Relaxed structures from a DFT study of CHF3 adsorbed on hydroxylated hexagonal La2O3(0001), with 10.0 OH per nm²

They can include metastable forms and reference structures, such as a clean host or a free molecule. Learned potentials proposed many of the starting structures, and made any amorphous part.

A slab (CF3H13La36O60), relaxed in r2SCAN+rVV10 with the first 45 atoms held:
113
Lattice="11.7859 0 0 -5.893 10.2069 0 0 0 29" pbc="T T F"
O 1.963 1.134 5
O 5.891 1.134 5
O 9.82 1.134 5
O -0.001 4.536 5
O 3.927 4.536 5
O 7.856 4.536 5
O -1.966 7.938 5
O 1.963 7.938 5
O 5.891 7.938 5
La -0.001 2.267 5.603
La 3.928 2.267 5.603
La 7.856 2.267 5.603
La -1.965 5.67 5.603
La 1.963 5.67 5.603
La 5.892 5.67 5.603
La -3.93 9.072 5.603
La -0.001 9.072 5.603
La 3.928 9.072 5.603
O 3.926 0 7.106
O 7.855 0 7.106
O 11.784 0 7.106
O 1.962 3.402 7.106
O 5.891 3.402 7.106
O 9.82 3.402 7.106
O -0.002 6.805 7.106
O 3.926 6.805 7.106
O 7.855 6.805 7.106
La 1.96 1.131 8.585
La 5.888 1.131 8.585
La 9.817 1.131 8.585
La -0.005 4.533 8.585
La 3.924 4.533 8.585
La 7.853 4.533 8.585
La -1.969 7.936 8.585
La 1.96 7.936 8.585
La 5.888 7.936 8.585
O -0.004 2.265 9.241
O 3.924 2.265 9.241
O 7.853 2.265 9.241
O -1.968 5.668 9.241
O 1.96 5.668 9.241
O 5.889 5.668 9.241
O -3.933 9.07 9.241
O -0.004 9.07 9.241
O 3.924 9.07 9.241
O 5.879 1.053 11.017
O 1.888 1.157 11.04
O 9.893 1.176 11.039
O 5.885 7.926 10.963
O 3.97 4.572 11.108
O 7.781 4.577 11.084
O -1.913 7.883 11.113
O 1.942 7.908 11.13
O 0 4.557 11.245
La 3.901 2.214 11.678
La 7.858 2.221 11.682
La -2.057 5.637 11.739
La 2.038 5.645 11.748
La 5.885 5.777 11.741
La -3.961 9.072 11.745
La -0.001 9.075 11.658
La 3.991 9.112 11.745
La -0.004 2.249 11.806
O 5.851 2.822 13.189
O 6.042 9.849 13.239
O 2.463 3.179 13.318
O 9.208 3.259 13.323
O -4.047 7.113 13.294
O 4.042 7.284 13.318
O 3.634 0.137 13.406
O 8.146 0.26 13.39
H 5.873 3.664 13.708
O 0.05 8.676 13.991
O 1.725 5.804 14.136
O -1.64 5.871 14.106
O 5.834 5.21 14.312
O -0.109 2.34 14.356
La 5.896 0.789 14.746
La 1.922 1.282 14.707
La 5.901 7.828 14.74
La 8.086 4.744 14.765
La 9.604 1.427 14.882
La 3.655 4.577 14.858
La -1.981 8.02 14.931
La 2.106 7.999 14.886
La -0.007 4.619 15.167
O 4.141 2.239 15.683
O 7.368 2.545 15.7
O 4.357 9.45 15.78
O -4.077 9.377 15.886
O 3.89 6.605 16.245
O 7.935 6.623 16.331
O 0.062 6.886 16.276
O 1.832 3.547 16.389
O -1.934 3.642 16.371
O 1.702 9.943 16.362
O -1.109 9.68 16.548
H 4.093 2.272 16.643
H 7.479 2.345 16.636
H 3.866 9.387 16.609
H -4.102 8.953 16.748
H 5.962 5.194 16.87
H 0.987 9.814 17.001
H -1.84 10.118 16.992
H -0.018 7.326 17.127
H 3.816 6.769 17.189
H 2.005 3.494 17.332
H 9.559 3.672 17.285
H -3.685 6.612 17.278
C 5.847 4.878 17.907
F 4.756 4.096 18.056
F 6.912 4.178 18.335
F 5.703 5.935 18.715

A slab (CF3H13La36O60), relaxed in r2SCAN+rVV10 with the first 45 atoms held:
113
Lattice="11.7859 0 0 -5.893 10.2069 0 0 0 29" pbc="T T F"
O 1.963 1.134 5
O 5.891 1.134 5
O 9.82 1.134 5
O -0.001 4.536 5
O 3.927 4.536 5
O 7.856 4.536 5
O -1.966 7.938 5
O 1.963 7.938 5
O 5.891 7.938 5
La -0.001 2.267 5.603
La 3.928 2.267 5.603
La 7.856 2.267 5.603
La -1.965 5.67 5.603
La 1.963 5.67 5.603
La 5.892 5.67 5.603
La -3.93 9.072 5.603
La -0.001 9.072 5.603
La 3.928 9.072 5.603
O 3.926 0 7.106
O 7.855 0 7.106
O 11.784 0 7.106
O 1.962 3.402 7.106
O 5.891 3.402 7.106
O 9.82 3.402 7.106
O -0.002 6.805 7.106
O 3.926 6.805 7.106
O 7.855 6.805 7.106
La 1.96 1.131 8.585
La 5.888 1.131 8.585
La 9.817 1.131 8.585
La -0.005 4.533 8.585
La 3.924 4.533 8.585
La 7.853 4.533 8.585
La -1.969 7.936 8.585
La 1.96 7.936 8.585
La 5.888 7.936 8.585
O -0.004 2.265 9.241
O 3.924 2.265 9.241
O 7.853 2.265 9.241
O -1.968 5.668 9.241
O 1.96 5.668 9.241
O 5.889 5.668 9.241
O -3.933 9.07 9.241
O -0.004 9.07 9.241
O 3.924 9.07 9.241
O 5.87 1.058 11.012
O 1.884 1.154 11.044
O 9.892 1.182 11.041
O 5.889 7.933 10.959
O 3.968 4.569 11.109
O 7.78 4.563 11.084
O -1.893 7.869 11.106
O 1.946 7.922 11.136
O -0.007 4.554 11.245
La 3.892 2.222 11.68
La 7.849 2.211 11.696
La 2.034 5.651 11.745
La 5.887 5.777 11.733
La -3.936 9.045 11.715
La -0.003 9.088 11.674
La 3.995 9.116 11.742
La -0.008 2.259 11.794
La -2.069 5.632 11.754
O 5.815 2.783 13.234
O -5.655 9.864 13.237
O 2.417 3.179 13.328
O 9.18 3.245 13.349
O -4.01 7.073 13.269
O 4.064 7.309 13.306
O 3.657 0.121 13.357
O 8.156 0.254 13.4
H 5.863 3.666 13.688
O 0.048 8.72 14.021
O -1.605 5.843 14.129
O 1.733 5.849 14.101
O 5.835 5.196 14.242
O -0.12 2.342 14.408
La 1.844 1.129 14.572
La 5.926 7.771 14.739
La 5.826 0.808 14.801
La 8.07 4.736 14.796
La 9.567 1.443 14.928
La 3.656 4.573 14.86
La 2.131 8.037 14.869
La -1.947 7.976 14.968
La 0.043 4.608 15.154
O 3.885 2.219 15.745
O 4.428 9.475 15.73
O 7.299 2.572 15.755
O -4.039 9.286 15.821
O 3.943 6.677 16.192
O 7.96 6.591 16.335
O 0.116 6.899 16.292
O 1.727 9.999 16.344
O -1.923 3.644 16.377
H 4.026 9.337 16.595
O -1.119 9.679 16.581
H 3.872 2.23 16.708
H 7.444 2.334 16.677
O 1.999 4.303 16.719
H -4.078 9.02 16.743
H 1.062 9.851 17.03
H -1.845 10.106 17.045
H 0.006 7.361 17.129
H 1.937 5.165 17.151
H 3.974 6.66 17.152
F 0.689 1.418 17.316
H -2.138 3.711 17.311
H 7.986 6.569 17.295
H 1.699 2.949 18.121
C 1.41 1.917 18.352
F 2.491 1.117 18.496
F 0.664 1.796 19.453

A slab (CF3H13La36O60), relaxed in r2SCAN+rVV10 with the first 45 atoms held:
113
Lattice="11.7859 0 0 -5.893 10.2069 0 0 0 29" pbc="T T F"
O 1.963 1.134 5
O 5.891 1.134 5
O 9.82 1.134 5
O -0.001 4.536 5
O 3.927 4.536 5
O 7.856 4.536 5
O -1.966 7.938 5
O 1.963 7.938 5
O 5.891 7.938 5
La -0.001 2.267 5.603
La 3.928 2.267 5.603
La 7.856 2.267 5.603
La -1.965 5.67 5.603
La 1.963 5.67 5.603
La 5.892 5.67 5.603
La -3.93 9.072 5.603
La -0.001 9.072 5.603
La 3.928 9.072 5.603
O 3.926 0 7.106
O 7.855 0 7.106
O 11.784 0 7.106
O 1.962 3.402 7.106
O 5.891 3.402 7.106
O 9.82 3.402 7.106
O -0.002 6.805 7.106
O 3.926 6.805 7.106
O 7.855 6.805 7.106
La 1.96 1.131 8.585
La 5.888 1.131 8.585
La 9.817 1.131 8.585
La -0.005 4.533 8.585
La 3.924 4.533 8.585
La 7.853 4.533 8.585
La -1.969 7.936 8.585
La 1.96 7.936 8.585
La 5.888 7.936 8.585
O -0.004 2.265 9.241
O 3.924 2.265 9.241
O 7.853 2.265 9.241
O -1.968 5.668 9.241
O 1.96 5.668 9.241
O 5.889 5.668 9.241
O -3.933 9.07 9.241
O -0.004 9.07 9.241
O 3.924 9.07 9.241
O 5.879 1.044 11.009
O 1.894 1.164 11.037
O 9.884 1.187 11.042
O 5.884 7.937 10.957
O 3.976 4.563 11.106
O 7.779 4.576 11.081
O -1.913 7.877 11.135
O 1.942 7.902 11.131
O 0.002 4.562 11.266
La 3.911 2.208 11.678
La 7.846 2.222 11.69
La 5.883 5.787 11.735
La -3.972 9.084 11.733
La 0.006 9.069 11.664
La 3.988 9.12 11.745
La -0.004 2.243 11.801
La -2.063 5.624 11.755
La 2.051 5.644 11.756
O 5.837 2.746 13.229
O 6.013 9.89 13.219
O 2.515 3.158 13.344
O 9.17 3.273 13.345
O -4.038 7.166 13.309
O 4.057 7.287 13.299
O 3.617 0.094 13.425
O 8.139 0.258 13.396
H 5.89 3.629 13.677
O 0.052 8.648 14.004
O 1.776 5.773 14.146
O -1.663 5.868 14.141
O 5.859 5.18 14.219
O -0.104 2.379 14.33
La 1.912 1.297 14.716
La 5.887 7.824 14.741
La 5.906 0.752 14.788
La 8.068 4.729 14.836
La -2.064 8.051 14.825
La 9.624 1.427 14.859
La 3.708 4.542 14.882
La 2.127 7.977 14.897
La 0.008 4.644 15.173
O 7.394 2.509 15.73
O 4.154 2.201 15.759
O 4.351 9.447 15.782
O -4.109 9.402 15.877
O 3.941 6.592 16.214
O -3.861 6.686 16.304
O 1.824 3.529 16.386
O -1.91 3.635 16.388
O 0.308 6.835 16.38
O 1.71 9.933 16.381
H 3.844 9.405 16.604
O -1.104 9.537 16.552
H 4.055 2.183 16.716
H 7.518 2.259 16.652
H -4.088 8.906 16.701
H -0.058 7.516 16.958
H 1.029 9.757 17.044
H -1.801 9.94 17.078
H 4.021 6.787 17.152
H 2.031 3.435 17.319
H 9.692 3.606 17.33
H -3.803 6.6 17.259
H 1.565 6.062 17.891
F 2.815 4.843 18.94
C 2.065 5.966 18.862
F 2.894 7.009 19.081
F 1.181 5.931 19.867

A slab (CF3H13La36O60), relaxed in r2SCAN+rVV10 with the first 45 atoms held:
113
Lattice="11.7859 0 0 -5.893 10.2069 0 0 0 29" pbc="T T F"
O 1.963 1.134 5
O 5.891 1.134 5
O 9.82 1.134 5
O -0.001 4.536 5
O 3.927 4.536 5
O 7.856 4.536 5
O -1.966 7.938 5
O 1.963 7.938 5
O 5.891 7.938 5
La -0.001 2.267 5.603
La 3.928 2.267 5.603
La 7.856 2.267 5.603
La -1.965 5.67 5.603
La 1.963 5.67 5.603
La 5.892 5.67 5.603
La -3.93 9.072 5.603
La -0.001 9.072 5.603
La 3.928 9.072 5.603
O 3.926 0 7.106
O 7.855 0 7.106
O 11.784 0 7.106
O 1.962 3.402 7.106
O 5.891 3.402 7.106
O 9.82 3.402 7.106
O -0.002 6.805 7.106
O 3.926 6.805 7.106
O 7.855 6.805 7.106
La 1.96 1.131 8.585
La 5.888 1.131 8.585
La 9.817 1.131 8.585
La -0.005 4.533 8.585
La 3.924 4.533 8.585
La 7.853 4.533 8.585
La -1.969 7.936 8.585
La 1.96 7.936 8.585
La 5.888 7.936 8.585
O -0.004 2.265 9.241
O 3.924 2.265 9.241
O 7.853 2.265 9.241
O -1.968 5.668 9.241
O 1.96 5.668 9.241
O 5.889 5.668 9.241
O -3.933 9.07 9.241
O -0.004 9.07 9.241
O 3.924 9.07 9.241
O 5.885 1.054 11.012
O 1.891 1.158 11.041
O 9.89 1.185 11.042
O 5.886 7.931 10.96
O 3.975 4.568 11.108
O 7.783 4.572 11.083
O -1.919 7.885 11.124
O 1.934 7.903 11.129
O -0.003 4.553 11.26
La 3.906 2.211 11.683
La 7.857 2.225 11.686
La 2.04 5.641 11.74
La 5.89 5.781 11.734
La -0.002 9.078 11.654
La 3.986 9.117 11.742
La 0.002 2.239 11.812
La -2.062 5.633 11.751
La -3.971 9.077 11.751
O 5.856 2.781 13.212
O 5.989 9.86 13.221
O 2.491 3.173 13.338
O 9.198 3.263 13.347
O -4.05 7.141 13.303
O 4.025 7.295 13.323
O 3.638 0.163 13.421
O 8.157 0.238 13.398
H 5.879 3.653 13.682
O 0.038 8.683 13.988
O 1.718 5.802 14.119
O -1.671 5.861 14.121
O 5.847 5.199 14.239
O -0.078 2.333 14.37
La 1.964 1.307 14.748
La 5.883 7.834 14.735
La 5.898 0.788 14.77
La 8.063 4.736 14.819
La 9.628 1.418 14.859
La 3.681 4.597 14.861
La -1.993 8.019 14.916
La 2.086 7.982 14.862
La -0.009 4.622 15.156
O 4.17 2.275 15.732
O 7.399 2.515 15.727
O -4.099 9.346 15.831
O 4.473 9.535 15.938
O 3.895 6.657 16.201
O -3.843 6.666 16.335
O 0.069 6.89 16.255
O -1.908 3.62 16.392
O 1.876 3.65 16.382
O 1.749 9.916 16.367
O -1.121 9.682 16.547
H -4.032 8.796 16.619
H 3.775 9.439 16.603
H 4.071 2.259 16.689
H 7.532 2.283 16.652
H 1.061 9.782 17.032
H -0.022 7.33 17.106
H -1.824 10.084 17.065
H 3.891 6.769 17.155
H 1.919 3.462 17.322
H 9.674 3.606 17.33
H 7.971 6.55 17.289
H 11.732 0.022 17.375
F 1.505 1.192 17.941
C 0.518 0.316 18.261
F -4.789 9.457 18.834
F -0.251 0.908 19.184
